Relaxed structures from a DFT study of interstitial H in amorphous InGaZnO4 (cooled at 270 K/ps)

They can include metastable forms and reference structures, such as a clean host or a free molecule. Learned potentials proposed many of the starting structures, and made any amorphous part.

A periodic cell (Ga24HIn24O96Zn24, charge -1), relaxed in HSE06:
169
Lattice="12.9055 0 0 0 12.9055 0 0 0 12.9055" pbc="T T T"
Zn 11.736 1.855 0.024
In 10.16 7.622 0.067
Zn 10.961 11.081 0.197
O 0.561 0.949 0.275
Ga 4.032 2.823 0.33
O 6.006 9.736 0.267
O 10.455 5.625 0.666
O 2.967 9.961 0.728
Zn 1.358 11.278 0.672
In 3.673 6.279 0.838
In 0.403 6.929 0.814
O 7.957 3.764 1.046
O 0.998 4.921 1.047
O 12.564 10.563 1.017
O 5.464 12.525 0.952
O 8.432 8.452 1.198
O 9.124 11.208 1.165
In 9.439 0.441 1.509
O 10.535 2.422 1.622
O 5.419 2.638 1.595
Zn 9.694 4.218 1.693
O 11.611 7.812 1.824
Ga 1.355 1.232 1.925
O 2.916 2.318 1.949
In 6.462 8.502 1.973
O 4.5 7.804 2.166
O 1.917 12.429 2.184
Ga 6.78 3.607 2.348
O 1.792 7.618 2.265
Ga 3.043 8.99 2.292
O 3.659 5.166 2.597
Zn 12.221 9.551 2.571
Zn 6.373 11.93 2.614
Zn 9.008 9.891 2.668
O 0.414 2.539 2.833
In 1.841 4.133 2.824
O 7.931 0.208 2.905
O 10.967 0.179 3.033
Zn 10.646 6.731 3.124
O 7.068 10.16 3.196
In 4.604 1.765 3.269
O 9.455 5.238 3.334
O 6.468 5.061 3.434
In 11.391 2.158 3.57
O 3.612 10.056 3.623
O 10.652 10.166 3.78
O 4.859 12.701 3.845
O 6.777 2.485 3.906
In 4.63 6.444 3.906
O 6.517 7.511 3.923
O 0.696 9.338 3.929
In 2.814 11.915 3.94
Ga 8.003 6.169 4.054
O 9.114 7.774 4.107
In 1.161 7.319 4.247
Ga 8.019 1.175 4.443
Ga 10.995 11.891 4.376
O 1.529 5.313 4.514
O 9.52 2.23 4.73
O 11.953 7.051 4.683
O 2.103 0.743 4.781
O 4.261 2.881 4.939
O 12.76 11.931 5.021
O 3.194 7.736 5.057
In 6.962 9.148 5.188
In 6.049 3.925 5.367
O 12.4 1.971 5.489
In 10.376 8.69 5.487
Ga 0.529 10.282 5.472
Ga 3.609 9.502 5.557
Zn 5.556 12.18 5.646
O 7.924 5.3 5.749
O 11.24 4.29 5.835
O 4.756 5.518 5.806
O 5.297 10.267 5.792
O 2.266 10.774 5.828
O 10.115 12.566 5.826
O 7.316 0.204 5.868
Ga 0.629 0.484 5.892
Zn 2.998 1.987 6.022
O 8.7 9.9 5.981
Zn 2.665 5.038 6.15
In 9.191 3.73 6.187
Ga 11.623 6.042 6.189
O 12.159 9.361 6.389
Zn 10.823 1.287 6.599
O 1.803 3.371 6.565
Ga 12.883 3.579 6.594
O 7.044 2.896 6.892
O 6.723 7.82 6.869
O 10.27 7.002 6.979
In 8.812 11.602 7.076
O 4.948 0.413 7.151
O 0.204 5.496 7.157
Zn 8.269 6.671 7.282
In 4.886 7.027 7.335
O 2.089 0.73 7.418
O 12.458 0.479 7.541
Ga 6.691 1.136 7.583
O 3.591 8.843 7.564
O 9.877 2.542 7.694
O 3.085 6.071 7.789
Zn 2.155 7.745 8.164
Zn 11.867 9.615 8.213
Ga 3.601 0.022 8.316
O 7.659 12.635 8.418
O 12.753 2.983 8.45
O 10.223 10.988 8.531
Ga 0.858 1.461 8.6
O 7.935 5.264 8.666
Zn 6.629 3.786 8.76
O 8.752 8.317 8.754
O 6.231 10.331 8.898
O 0.134 10.968 8.91
Ga 0.261 5.556 9.026
O 3.385 11.223 8.986
Ga 7.054 8.618 9.137
Ga 4.475 9.674 9.075
Zn 10.294 7.017 9.194
O 0.716 7.353 9.178
In 11.613 12.393 9.17
O 6.451 1.844 9.319
O 4.706 3.82 9.302
O 5.377 7.86 9.271
In 10.844 2.995 9.473
Zn 3.302 5.112 9.499
O 11.393 5.238 9.508
O 11.26 8.597 9.648
O 3.404 1.1 9.758
Ga 6.958 11.743 9.868
O 10.592 0.99 10.038
Zn 9.684 9.705 10.041
Ga 4.812 2.173 10.122
O 1.506 4.717 10.085
O 0.758 0.477 10.179
In 1.677 11.235 10.175
Ga 8.356 5.245 10.457
H 4.051 6.224 10.483
Zn 12.807 8.293 10.722
O 9.459 3.731 10.934
O 8.469 11.399 10.89
O 7.271 8.794 11.033
O 4.204 9.499 11.047
O 9.469 6.546 11.069
O 6.866 4.467 11.152
O 5.771 12.227 11.185
Zn 9.336 0.258 11.294
O 1.095 9.655 11.3
Zn 5.178 5.322 11.357
Ga 1.74 0.875 11.72
In 11.077 5.089 11.688
Ga 5.636 8.44 11.73
O 12.279 3.371 11.762
O 5.212 2.039 11.95
O 12.145 6.982 12.01
Zn 2.585 8.754 12.005
O 2.501 12.094 12.001
O 2.543 2.436 12.06
In 1.391 4.161 12.05
O 10.128 9.527 12.055
Zn 7.852 3.088 12.164
Ga 6.232 0.598 12.493
O 7.989 1.125 12.511
O 2.176 7.013 12.532
O 3.8 4.534 12.616
O 5.409 6.903 12.628
In 8.114 10.075 12.577
In 4.433 11.173 12.589
O 10.682 0.135 12.737

A periodic cell (Ga24HIn24O96Zn24, charge -1), relaxed in r2SCAN:
169
Lattice="12.9055 0 0 0 12.9055 0 0 0 12.9055" pbc="T T T"
Zn 11.682 1.947 0.143
In 10.117 7.611 0.053
O 5.951 9.594 0.19
Zn 10.894 11.078 0.155
O 0.512 1.095 0.43
Ga 3.988 2.782 0.447
O 10.594 5.627 0.713
O 2.942 9.887 0.732
Zn 1.349 11.162 0.653
In 3.631 6.262 0.777
In 0.351 6.903 0.816
O 5.565 12.437 0.947
O 7.919 3.89 0.956
O 0.954 4.873 0.98
O 12.488 10.685 1.048
O 8.425 8.44 1.196
O 9.122 11.175 1.201
O 5.442 2.647 1.634
In 9.549 0.388 1.662
O 10.502 2.486 1.728
Zn 9.673 4.271 1.679
O 11.596 7.899 1.806
O 2.893 2.273 1.941
In 6.453 8.603 2.019
Ga 1.31 1.172 2.127
O 4.536 7.746 2.064
O 1.829 7.533 2.225
O 1.903 12.356 2.168
Ga 6.814 3.649 2.336
Ga 3.055 8.948 2.32
O 3.658 5.131 2.548
Zn 12.214 9.623 2.574
Zn 6.466 11.966 2.632
Zn 9.044 9.84 2.714
In 1.811 4.144 2.782
O 0.383 2.572 2.916
O 7.999 0.265 3.007
Zn 10.664 6.814 3.122
O 11.035 0.305 3.186
O 7.115 10.209 3.239
In 4.624 1.796 3.331
O 9.475 5.327 3.291
O 6.511 5.128 3.379
O 3.751 10.014 3.592
In 11.356 2.333 3.745
In 4.663 6.461 3.847
O 0.765 9.381 3.836
O 10.682 10.229 3.836
O 4.924 12.714 3.816
O 6.84 2.55 3.937
In 2.894 11.883 3.901
O 6.53 7.567 3.962
Ga 8.034 6.218 4.056
O 9.139 7.874 4.125
In 1.168 7.318 4.228
Ga 8.113 1.281 4.529
O 1.503 5.252 4.53
Ga 11.016 11.944 4.469
O 2.126 0.841 4.586
O 12.01 7.019 4.62
O 9.556 2.348 4.976
O 4.308 2.923 4.993
O 3.146 7.738 4.976
O 12.811 11.948 5.01
In 6.969 9.149 5.284
In 6.149 3.986 5.403
Ga 0.61 10.292 5.418
O 12.555 2.079 5.62
In 10.393 8.814 5.559
Ga 3.659 9.448 5.629
Zn 5.614 12.171 5.585
O 4.793 5.545 5.705
Ga 0.68 0.495 5.846
O 7.95 5.335 5.752
O 5.323 10.303 5.817
O 2.347 10.815 5.755
O 7.339 0.258 5.914
O 10.158 12.619 5.928
Zn 2.955 2.055 5.967
O 11.271 4.288 6.025
Zn 2.821 5.171 5.968
O 8.68 9.995 6.052
Ga 11.674 6.063 6.158
O 12.288 9.345 6.371
Zn 10.914 1.331 6.71
In 9.203 3.866 6.679
Ga 0.084 3.637 6.79
O 2.038 3.529 6.89
O 10.364 7.119 6.897
O 4.922 0.456 7.03
O 7.008 2.947 7.084
O 6.71 7.851 7.053
O 2.06 0.639 7.181
O 0.251 5.582 7.221
Zn 8.376 6.793 7.215
In 8.743 11.736 7.153
Ga 6.599 1.176 7.542
O 3.576 8.963 7.532
O 12.515 0.412 7.586
O 3.178 6.001 7.758
In 5.316 6.301 7.758
O 9.999 2.463 7.926
Ga 3.563 0.009 8.133
Zn 2.38 7.657 8.123
Zn 12.443 9.114 8.233
O 8.752 5.26 8.445
O 0.056 2.891 8.566
O 10.024 11.041 8.63
O 7.55 12.828 8.553
Ga 1.013 1.305 8.661
Zn 2.703 4.326 8.67
Zn 6.135 4.001 8.774
O 8.76 8.273 8.754
O 6.22 10.368 8.798
O 0.222 10.787 8.901
Ga 7.021 8.63 8.969
Ga 4.445 9.713 8.998
O 3.428 11.342 9.019
Ga 0.229 5.869 9.084
O 0.787 7.657 9.081
In 11.643 12.198 9.102
Zn 10.225 6.919 9.184
O 3.023 1.332 9.321
O 5.873 1.907 9.319
O 5.309 7.896 9.418
O 11.466 5.287 9.564
O 11.274 8.5 9.589
In 11.099 2.837 9.674
O 4.248 3.964 9.808
H 6.588 1.739 9.947
Zn 9.712 9.628 9.946
Ga 6.899 11.705 9.9
O 1.488 4.955 10.046
O 10.727 0.824 10.119
In 1.717 11.204 10.228
O 0.713 0.311 10.252
Ga 8.496 5.084 10.256
Ga 4.126 2.234 10.444
O 6.881 4.324 10.748
Zn 12.69 8.48 10.854
O 7.247 8.861 10.926
O 9.537 3.65 10.976
O 4.085 9.547 10.994
O 8.357 11.475 10.996
O 9.4 6.45 11.119
O 5.622 12.241 11.124
Zn 5.084 5.095 11.23
Zn 9.356 0.245 11.3
Ga 5.572 8.341 11.44
O 1.025 9.741 11.498
O 12.289 3.315 11.688
In 11.101 5.1 11.694
O 2.531 2.356 11.796
Ga 1.537 0.817 11.86
O 5.042 1.937 12.026
In 1.458 4.212 11.953
O 12.118 7.037 11.992
Zn 2.552 8.696 11.98
O 10.115 9.527 11.982
Zn 7.913 3.131 12.113
O 2.5 12.125 12.07
O 5.142 6.75 12.204
O 7.879 1.204 12.253
O 2.105 6.945 12.449
Ga 6.201 0.543 12.454
In 8.066 10.035 12.546
O 3.704 4.444 12.614
In 4.432 11.094 12.607
O 10.645 0.203 12.822

A periodic cell (Ga24HIn24O96Zn24, charge -1), relaxed in HSE06:
169
Lattice="12.9055 0 0 0 12.9055 0 0 0 12.9055" pbc="T T T"
Zn 11.679 1.947 0.147
In 10.122 7.601 0.055
O 5.968 9.592 0.186
Zn 10.894 11.067 0.162
O 0.514 1.098 0.425
Ga 3.986 2.797 0.455
O 10.557 5.62 0.676
O 2.959 9.911 0.735
Zn 1.359 11.189 0.68
In 3.655 6.269 0.762
In 0.374 6.913 0.809
O 5.594 12.425 0.914
O 7.932 3.83 0.97
O 0.958 4.884 0.966
O 12.496 10.678 1.047
O 8.426 8.434 1.192
O 9.13 11.167 1.207
In 9.59 0.361 1.705
O 5.425 2.662 1.657
Zn 9.679 4.264 1.678
O 10.524 2.476 1.759
O 11.606 7.874 1.798
O 2.892 2.291 1.948
In 6.464 8.603 2.01
Ga 1.311 1.197 2.113
O 4.55 7.755 2.061
O 1.823 7.565 2.225
O 1.893 12.386 2.194
Ga 6.816 3.642 2.343
Ga 3.073 8.952 2.309
O 3.653 5.161 2.532
Zn 12.21 9.608 2.571
Zn 6.474 11.977 2.62
Zn 9.036 9.84 2.719
In 1.813 4.164 2.762
O 0.396 2.585 2.926
O 8.013 0.277 3.005
Zn 10.679 6.814 3.145
O 11.05 0.292 3.218
O 7.106 10.204 3.229
In 4.622 1.805 3.342
O 9.479 5.333 3.279
O 6.519 5.126 3.374
O 3.717 10.031 3.589
In 11.375 2.316 3.752
In 4.675 6.462 3.836
O 10.675 10.229 3.848
O 4.913 12.726 3.807
O 6.847 2.555 3.943
O 6.543 7.564 3.948
O 0.736 9.364 3.858
In 2.884 11.893 3.911
Ga 8.042 6.207 4.054
O 9.15 7.862 4.14
In 1.185 7.318 4.216
Ga 8.112 1.286 4.536
O 1.534 5.262 4.504
Ga 11.019 11.931 4.498
O 2.129 0.827 4.629
O 12.043 6.988 4.622
O 9.571 2.33 4.983
O 4.324 2.901 5.011
O 3.157 7.746 4.962
O 12.805 11.948 5.04
In 6.953 9.139 5.278
In 6.154 3.982 5.406
Ga 0.593 10.286 5.421
O 12.557 2.079 5.626
In 10.373 8.819 5.571
Ga 3.648 9.453 5.626
Zn 5.6 12.176 5.585
O 7.959 5.313 5.743
O 4.797 5.536 5.679
O 2.329 10.805 5.746
O 5.317 10.297 5.79
O 7.333 0.256 5.909
Ga 0.679 0.493 5.869
O 10.151 12.602 5.948
Zn 2.951 2.054 5.983
Zn 2.827 5.154 5.962
O 8.657 9.99 6.046
O 11.267 4.287 6.051
Ga 11.678 6.058 6.16
O 12.254 9.365 6.376
Zn 10.901 1.338 6.696
In 9.206 3.862 6.687
Ga 0.076 3.632 6.809
O 2.03 3.527 6.899
O 10.367 7.119 6.883
O 6.705 7.841 7.038
O 4.917 0.438 7.054
O 7.009 2.929 7.07
In 8.726 11.724 7.146
O 2.049 0.636 7.215
O 0.25 5.571 7.223
Zn 8.374 6.782 7.211
Ga 6.593 1.169 7.545
O 3.558 8.987 7.538
O 12.503 0.423 7.593
O 3.192 6 7.742
In 5.328 6.285 7.743
O 10 2.465 7.93
Zn 2.394 7.648 8.118
Ga 3.557 0.011 8.161
Zn 12.449 9.128 8.237
O 8.758 5.251 8.434
O 7.535 12.804 8.539
O 0.044 2.887 8.58
O 9.99 11.055 8.639
Ga 0.999 1.303 8.674
Zn 2.712 4.345 8.68
O 8.745 8.264 8.744
Zn 6.154 3.998 8.771
O 6.211 10.359 8.8
O 0.191 10.809 8.923
Ga 7.009 8.623 8.957
Ga 4.438 9.717 9.003
O 3.404 11.339 9.035
Ga 0.231 5.87 9.08
O 0.786 7.655 9.058
In 11.611 12.202 9.076
Zn 10.229 6.928 9.178
O 3.031 1.337 9.34
O 5.894 1.912 9.33
O 5.306 7.894 9.408
O 11.473 5.302 9.565
O 11.273 8.51 9.586
In 11.088 2.824 9.677
O 4.254 3.963 9.812
Zn 9.7 9.615 9.94
Ga 6.897 11.693 9.9
H 6.604 1.736 9.958
O 10.742 0.817 10.131
O 1.484 4.963 10.056
Ga 8.512 5.093 10.244
In 1.693 11.22 10.231
O 0.724 0.319 10.259
Ga 4.134 2.244 10.448
O 6.896 4.351 10.744
Zn 12.692 8.463 10.847
O 7.251 8.863 10.916
O 9.55 3.663 10.961
O 4.105 9.542 10.998
O 8.338 11.467 11.011
O 9.408 6.458 11.103
O 5.601 12.227 11.102
Zn 5.094 5.102 11.224
Zn 9.343 0.247 11.296
Ga 5.583 8.342 11.429
O 1.033 9.732 11.466
O 12.281 3.329 11.694
In 11.103 5.11 11.677
O 2.518 2.372 11.807
Ga 1.549 0.823 11.86
In 1.444 4.202 11.949
O 5.009 1.924 12.04
O 12.13 7.03 12.003
Zn 2.559 8.725 11.989
O 10.109 9.511 11.992
O 7.82 1.233 12.093
Zn 7.912 3.15 12.096
O 2.493 12.126 12.075
O 5.155 6.758 12.2
Ga 6.187 0.537 12.412
O 2.129 6.973 12.471
In 8.072 10.021 12.546
O 3.711 4.451 12.614
In 4.445 11.088 12.595
O 10.614 0.211 12.838
